Relaxed structures: I4/mcm SrS2(100) on Pmc21 AlGaN2(110) [wurtzite (10-10)]

2 cells of SrS2(100) on 3 of AlGaN2(110), with [010] along [1-10]; the film is strained by +2.9% and −0.1% in the plane and −1.7% along its normal. The learned potential PET-MAD placed the film on the substrate, for up to three pairs of terminations. DFT then relaxed up to 6 Å on each side of the interface, with the rest of the substrate held and the rest of the film rigid, and the same atoms of each slab alone.

The interface (42 Al, 42 Ga, 84 N, 48 S and 24 Sr atoms), relaxed in r2SCAN+rVV10:
240
Lattice="0 6.2776 0 -15.2632 0 0 0 0 50.4" pbc="T T F"
N -14.599 0.733 7.433
N -9.511 0.733 7.433
N -4.424 0.733 7.433
N -14.666 3.94 7.431
N -9.578 3.94 7.431
N -4.49 3.94 7.431
Al -12.853 0.768 7.655
Al -7.765 0.768 7.655
Al -2.677 0.768 7.655
Ga -12.872 3.917 7.655
Ga -7.784 3.917 7.655
Ga -2.696 3.917 7.655
Ga -15.234 2.321 8.207
Ga -10.147 2.321 8.207
Ga -5.059 2.321 8.207
Al -15.242 5.492 8.214
N -12.045 5.51 8.246
Al -10.155 5.492 8.214
N -6.957 5.51 8.246
Al -5.067 5.492 8.214
N -1.869 5.51 8.246
N -12.101 2.312 8.307
N -7.013 2.312 8.307
N -1.926 2.312 8.307
N -14.608 2.307 10.128
Al -12.729 2.336 10.148
N -9.52 2.307 10.128
Al -7.641 2.336 10.148
N -4.433 2.307 10.128
Al -2.553 2.336 10.148
N -14.685 5.511 10.087
Ga -12.74 5.49 10.148
N -9.598 5.511 10.087
Ga -7.652 5.49 10.148
N -4.51 5.511 10.087
Ga -2.564 5.49 10.148
Al -15.25 0.778 10.998
N -12.06 0.804 10.989
Al -10.162 0.778 10.998
N -6.972 0.804 10.989
Al -5.074 0.778 10.998
N -1.885 0.804 10.989
Ga -15.247 3.901 11.001
N -12.126 3.882 11.025
Ga -10.159 3.901 11.001
N -7.039 3.882 11.025
Ga -5.071 3.901 11.001
N -1.951 3.882 11.025
N -14.683 0.807 12.804
Ga -12.722 0.782 12.818
N -9.595 0.807 12.804
Ga -7.634 0.782 12.818
N -4.507 0.807 12.804
Ga -2.546 0.782 12.818
N -14.608 3.876 12.844
Al -12.72 3.909 12.825
N -9.52 3.876 12.844
Al -7.632 3.909 12.825
N -4.433 3.876 12.844
Al -2.544 3.909 12.825
Al -10.176 2.348 13.727
Al -5.088 2.348 13.727
Al 0 2.348 13.727
N -12.064 2.38 13.709
N -6.976 2.38 13.709
N -1.889 2.38 13.709
N -12.139 5.449 13.749
N -7.051 5.449 13.749
N -1.963 5.449 13.749
Ga -10.178 5.475 13.734
Ga -5.09 5.475 13.734
Ga -0.002 5.475 13.734
N -14.683 2.379 15.524
Ga -12.722 2.354 15.538
N -9.595 2.379 15.524
Ga -7.634 2.354 15.538
N -4.507 2.379 15.524
Ga -2.546 2.354 15.538
Al -12.72 5.481 15.545
Al -7.632 5.481 15.545
Al -2.544 5.481 15.545
N -14.608 5.448 15.564
N -9.52 5.448 15.564
N -4.433 5.448 15.564
Al -10.176 3.92 16.447
Al -5.088 3.92 16.447
Al 0 3.92 16.447
N -12.064 3.952 16.428
N -6.976 3.952 16.428
N -1.889 3.952 16.428
N -12.139 0.744 16.469
N -7.051 0.744 16.469
N -1.963 0.744 16.469
Ga -10.178 0.769 16.454
Ga -5.09 0.769 16.454
Ga -0.002 0.769 16.454
N -14.683 3.951 18.243
N -9.595 3.951 18.243
N -4.507 3.951 18.243
N -14.608 0.743 18.284
N -9.52 0.743 18.284
N -4.433 0.743 18.284
Al -12.72 0.775 18.265
Al -7.632 0.775 18.265
Al -2.544 0.775 18.265
Ga -12.722 3.926 18.258
Ga -7.634 3.926 18.258
Ga -2.546 3.926 18.258
N -12.064 5.524 19.148
N -6.976 5.524 19.148
N -1.889 5.524 19.148
N -12.139 2.316 19.188
Ga -10.178 2.341 19.174
N -7.051 2.316 19.188
Ga -5.09 2.341 19.174
N -1.963 2.316 19.188
Ga -0.002 2.341 19.174
Al -10.176 5.492 19.167
Al -5.088 5.492 19.167
Al 0 5.492 19.167
N -14.597 2.332 20.99
Al -12.705 2.348 20.99
N -9.502 2.315 21.009
Al -7.609 2.343 21.013
N -4.455 2.332 20.995
Al -2.558 2.339 20.993
N -14.68 5.531 20.96
Ga -12.722 5.506 20.967
N -9.571 5.497 20.983
Ga -7.608 5.484 21.012
N -4.53 5.487 20.958
Ga -2.562 5.501 20.975
N -12.051 0.804 21.841
Al -5.101 0.776 21.821
N -1.89 0.803 21.835
Al -0.022 0.815 21.837
Ga -0.057 3.91 21.825
Al -10.172 0.785 21.851
N -6.997 0.819 21.933
N -12.12 3.913 21.867
Ga -10.184 3.88 21.878
N -2.003 3.898 21.891
N -7.04 3.867 21.987
Ga -5.066 3.902 21.968
N -4.487 0.778 23.521
Ga -12.724 0.833 23.72
N -9.554 0.782 23.684
Ga -2.531 0.781 23.738
N -14.662 0.855 23.664
N -14.607 3.901 23.653
Al -12.738 3.904 23.684
Ga -7.597 0.715 23.82
N -9.468 3.823 23.849
Al -7.566 3.939 23.811
Al -2.53 3.886 23.771
N -4.437 3.875 23.873
Ga -0.118 5.501 24.213
Ga -10.354 5.444 24.263
N -12.086 2.417 24.409
N -1.887 2.361 24.486
Al -0.098 2.398 24.53
Al -4.879 2.198 24.647
Al -10.331 2.278 24.555
N -1.897 5.438 24.589
N -12.162 5.456 24.586
Ga -5.1 5.572 24.639
N -7.045 5.439 24.749
N -6.83 2.359 24.781
S -4.263 0.671 26.341
S -7.092 2.863 26.451
S -14.627 3.043 26.629
S -10.326 1.451 26.725
Sr -12.7 5.406 27.146
Sr -8.689 5.354 27.237
Sr -1.708 5.362 27.212
S -14.724 1.331 27.853
S -10.696 3.123 27.935
S -7.081 1.456 28.009
Sr -5.176 5.033 28
S -3.236 3.051 28.127
S -14.696 4.705 29.444
S -10.859 6.071 29.477
S -7.344 4.496 29.728
S -3.211 6.259 29.728
Sr -12.862 2.239 30.237
Sr -1.376 2.336 30.222
Sr -9.075 2.188 30.34
Sr -5.088 2.232 30.335
S -10.941 4.628 31.024
S -14.705 6.135 31.01
S -7.145 6.167 30.994
S -3.292 4.695 31.144
S -10.909 1.49 32.58
S -3.277 1.49 32.58
S -14.754 3.016 32.585
S -7.122 3.016 32.585
Sr -12.832 5.392 33.296
Sr -9.016 5.393 33.321
Sr -5.2 5.392 33.296
Sr -1.385 5.393 33.321
S -14.717 1.484 34.035
S -7.086 1.484 34.035
S -10.938 3.018 34.035
S -3.307 3.018 34.035
S -14.725 4.628 35.58
S -7.093 4.628 35.58
S -10.938 6.155 35.585
S -3.306 6.155 35.585
Sr -12.832 2.254 36.32
Sr -9.016 2.253 36.295
Sr -5.2 2.254 36.32
Sr -1.384 2.253 36.295
S -10.902 4.623 37.035
S -3.27 4.623 37.035
S -14.754 6.157 37.035
S -7.123 6.157 37.035
S -10.916 1.454 38.534
S -3.285 1.454 38.534
S -14.742 3.052 38.54
S -7.111 3.052 38.54
Sr -12.83 5.392 39.334
Sr -9.016 5.391 39.347
Sr -5.199 5.392 39.334
Sr -1.385 5.391 39.347
S -14.738 1.544 40.023
S -7.106 1.544 40.023
S -10.922 2.956 40.023
S -3.29 2.956 40.023
S -14.736 4.705 41.687
S -7.104 4.705 41.687
S -10.925 6.08 41.69
S -3.293 6.08 41.69
Sr -12.832 2.248 42.202
Sr -5.2 2.248 42.202
Sr -9.014 2.254 42.203
Sr -1.382 2.254 42.203
S -14.738 0.036 43.063
S -7.107 0.036 43.063
S -10.923 4.465 43.058
S -3.292 4.465 43.058

The strained slab of I4/mcm SrS2(100) alone (48 S and 24 Sr atoms), relaxed in r2SCAN+rVV10:
72
Lattice="0 6.2776 0 -15.2632 0 0 0 0 30.24" pbc="T T F"
S -11.012 1.205 6.882
S -3.38 1.205 6.882
S -14.827 3.069 6.881
S -7.195 3.069 6.881
Sr -12.919 5.276 7.741
Sr -9.103 5.276 7.741
Sr -5.288 5.276 7.741
Sr -1.472 5.276 7.741
S -14.825 1.44 8.243
S -7.193 1.44 8.243
S -11.013 2.835 8.243
S -3.382 2.835 8.243
S -14.828 4.577 9.903
S -7.196 4.577 9.903
S -11.011 5.974 9.904
S -3.379 5.974 9.904
Sr -12.919 2.138 10.588
Sr -9.103 2.137 10.578
Sr -5.288 2.138 10.588
Sr -1.471 2.137 10.578
S -11.005 4.478 11.394
S -3.373 4.478 11.394
S -14.832 6.073 11.393
S -7.2 6.073 11.393
S -10.996 1.374 12.892
S -3.364 1.374 12.892
S -14.841 2.9 12.897
S -7.209 2.9 12.897
Sr -12.918 5.276 13.608
Sr -9.103 5.277 13.632
Sr -5.287 5.276 13.608
Sr -1.471 5.277 13.632
S -14.804 1.368 14.347
S -7.173 1.368 14.347
S -11.025 2.902 14.347
S -3.394 2.902 14.347
S -14.812 4.513 15.891
S -7.18 4.513 15.891
S -11.025 6.039 15.897
S -3.393 6.039 15.897
Sr -12.919 2.138 16.632
Sr -9.103 2.137 16.607
Sr -5.287 2.138 16.632
Sr -1.471 2.137 16.607
S -10.989 4.507 17.346
S -3.357 4.507 17.346
S -14.841 6.041 17.346
S -7.21 6.041 17.346
S -11.003 1.338 18.846
S -3.372 1.338 18.846
S -14.829 2.936 18.852
S -7.198 2.936 18.852
Sr -12.917 5.276 19.646
Sr -5.285 5.276 19.646
Sr -9.103 5.275 19.659
Sr -1.471 5.275 19.659
S -14.824 1.429 20.335
S -7.193 1.429 20.335
S -11.008 2.84 20.335
S -3.377 2.84 20.335
S -14.822 4.59 21.999
S -7.191 4.59 21.999
S -11.012 5.964 22.002
S -3.38 5.964 22.002
Sr -12.919 2.132 22.514
Sr -9.101 2.138 22.514
Sr -5.287 2.132 22.514
Sr -1.469 2.138 22.514
S -11.01 4.349 23.37
S -3.378 4.349 23.37
S -14.825 6.198 23.375
S -7.194 6.198 23.375
